Relaxed crystal structures

PtTi4N3 (P63/mmc), relaxed in r2SCAN:
{"group": "P6_3/mmc", "cell": {"a": 2.977, "c": 23.088}, "sites": [["Ti", "4e", 0, 0, 0.1567], ["Ti", "4f", "1/3", "2/3", 0.0542], ["Pt", "2c", "1/3", "2/3", 0.25], ["N", "2a", 0, 0, 0], ["N", "4f", "1/3", "2/3", 0.607]]}

NiTa4N3 (P63/mmc), relaxed in r2SCAN:
{"group": "P6_3/mmc", "cell": {"a": 2.956, "c": 24.891}, "sites": [["Ta", "4f", "1/3", "2/3", 0.6681], ["Ta", "4f", "1/3", "2/3", 0.0566], ["Ni", "2c", "1/3", "2/3", 0.25], ["N", "2a", 0, 0, 0], ["N", "4e", 0, 0, 0.1113]]}

NiTi4N3 (P63/mmc), relaxed in r2SCAN:
{"group": "P6_3/mmc", "cell": {"a": 2.97, "c": 22.315}, "sites": [["Ti", "4e", 0, 0, 0.1634], ["Ti", "4f", "1/3", "2/3", 0.0559], ["Ni", "2c", "1/3", "2/3", 0.25], ["N", "2a", 0, 0, 0], ["N", "4f", "1/3", "2/3", 0.6106]]}

NbMo4N3 (C2/m), relaxed in r2SCAN:
{"group": "I2/m", "cell": {"a": 6.785, "b": 4.225, "c": 6.574, "beta": 92.32}, "sites": [["Nb", "2a", 0, 0, 0], ["Mo", "4i", 0.8212, 0, 0.5751], ["Mo", "4i", 0.6004, 0, 0.1908], ["N", "2b", 0, 0.5, 0], ["N", "4i", 0.2998, 0, 0.1182]]}

PtV4N3 (P63/mmc), relaxed in r2SCAN:
{"group": "P6_3/mmc", "cell": {"a": 2.792, "c": 23.864}, "sites": [["V", "4f", "1/3", "2/3", 0.658], ["V", "4f", "1/3", "2/3", 0.0539], ["Pt", "2c", "1/3", "2/3", 0.25], ["N", "2a", 0, 0, 0], ["N", "4e", 0, 0, 0.1067]]}

PtV4N3 (P63/mmc), no spin, relaxed in r2SCAN:
{"group": "P6_3/mmc", "cell": {"a": 2.776, "c": 23.839}, "sites": [["V", "4f", "1/3", "2/3", 0.6585], ["V", "4f", "1/3", "2/3", 0.054], ["Pt", "2c", "1/3", "2/3", 0.25], ["N", "2a", 0, 0, 0], ["N", "4e", 0, 0, 0.1072]]}

Nb4MoN3 (I4mm), relaxed in r2SCAN:
{"group": "I4mm", "cell": {"a": 3.137, "c": 20.099}, "sites": [["Nb", "2a", 0, 0, 0], ["Nb", "2a", 0, 0, 0.6061], ["Nb", "2a", 0, 0, 0.2086], ["Nb", "2a", 0, 0, 0.3782], ["Mo", "2a", 0, 0, 0.7875], ["N", "2a", 0, 0, 0.4939], ["N", "2a", 0, 0, 0.1053], ["N", "2a", 0, 0, 0.8926]]}

HfNb4N3 (I4/mmm), relaxed in PBEsol:
{"group": "I4/mmm", "cell": {"a": 3.152, "c": 20.375}, "sites": [["Hf", "2a", 0, 0, 0], ["Nb", "4e", 0, 0, 0.3853], ["Nb", "4e", 0, 0, 0.2103], ["N", "2b", 0, 0, 0.5], ["N", "4e", 0, 0, 0.1064]]}

PtHf4N3 (P63/mmc), relaxed in PBEsol:
{"group": "P6_3/mmc", "cell": {"a": 3.181, "c": 24.01}, "sites": [["Hf", "4e", 0, 0, 0.1619], ["Hf", "4f", "1/3", "2/3", 0.0564], ["Pt", "2d", "1/3", "2/3", 0.75], ["N", "2a", 0, 0, 0], ["N", "4f", "1/3", "2/3", 0.6064]]}

PdTi4N3 (P63/mmc), relaxed in r2SCAN:
{"group": "P6_3/mmc", "cell": {"a": 2.976, "c": 23.084}, "sites": [["Ti", "4e", 0, 0, 0.1566], ["Ti", "4f", "1/3", "2/3", 0.0549], ["Pd", "2d", "1/3", "2/3", 0.75], ["N", "2a", 0, 0, 0], ["N", "4f", "1/3", "2/3", 0.606]]}

PtTi4N3 (P-6m2), relaxed in r2SCAN:
{"group": "P-6m2", "cell": {"a": 2.956, "c": 11.742}, "sites": [["Ti", "2g", 0, 0, 0.3142], ["Ti", "2h", "1/3", "2/3", 0.114], ["Pt", "1f", "2/3", "1/3", 0.5], ["N", "1a", 0, 0, 0], ["N", "2i", "2/3", "1/3", 0.214]]}

PtTi4N3 (R-3m), relaxed in r2SCAN:
{"group": "R-3m", "cell": {"a": 2.964, "c": 34.88}, "sites": [["Ti", "6c", 0, 0, 0.1039], ["Ti", "6c", 0, 0, 0.2969], ["Pt", "3b", 0, 0, 0.5], ["N", "3a", 0, 0, 0], ["N", "6c", 0, 0, 0.4037]]}

RhTi4N3 (P63/mmc), relaxed in r2SCAN:
{"group": "P6_3/mmc", "cell": {"a": 2.964, "c": 22.886}, "sites": [["Ti", "4e", 0, 0, 0.1591], ["Ti", "4f", "1/3", "2/3", 0.0556], ["Rh", "2d", "1/3", "2/3", 0.75], ["N", "2a", 0, 0, 0], ["N", "4f", "1/3", "2/3", 0.6069]]}

Ti4IrN3 (P63/mmc), relaxed in r2SCAN:
{"group": "P6_3/mmc", "cell": {"a": 2.947, "c": 23.175}, "sites": [["Ti", "4e", 0, 0, 0.1575], ["Ti", "4f", "1/3", "2/3", 0.0551], ["Ir", "2d", "1/3", "2/3", 0.75], ["N", "2a", 0, 0, 0], ["N", "4f", "1/3", "2/3", 0.6059]]}

RhTi4N3 (P63/mmc), relaxed in PBEsol:
{"group": "P6_3/mmc", "cell": {"a": 2.942, "c": 22.776}, "sites": [["Ti", "4e", 0, 0, 0.1587], ["Ti", "4f", "1/3", "2/3", 0.0555], ["Rh", "2d", "1/3", "2/3", 0.75], ["N", "2a", 0, 0, 0], ["N", "4f", "1/3", "2/3", 0.6073]]}

RhTi4N3 (I4mm), relaxed in r2SCAN:
{"group": "I4mm", "cell": {"a": 2.999, "c": 19.474}, "sites": [["Ti", "2a", 0, 0, 0], ["Ti", "2a", 0, 0, 0.6028], ["Ti", "2a", 0, 0, 0.2081], ["Ti", "2a", 0, 0, 0.3875], ["Rh", "2a", 0, 0, 0.7832], ["N", "2a", 0, 0, 0.4944], ["N", "2a", 0, 0, 0.1047], ["N", "2a", 0, 0, 0.8899]]}
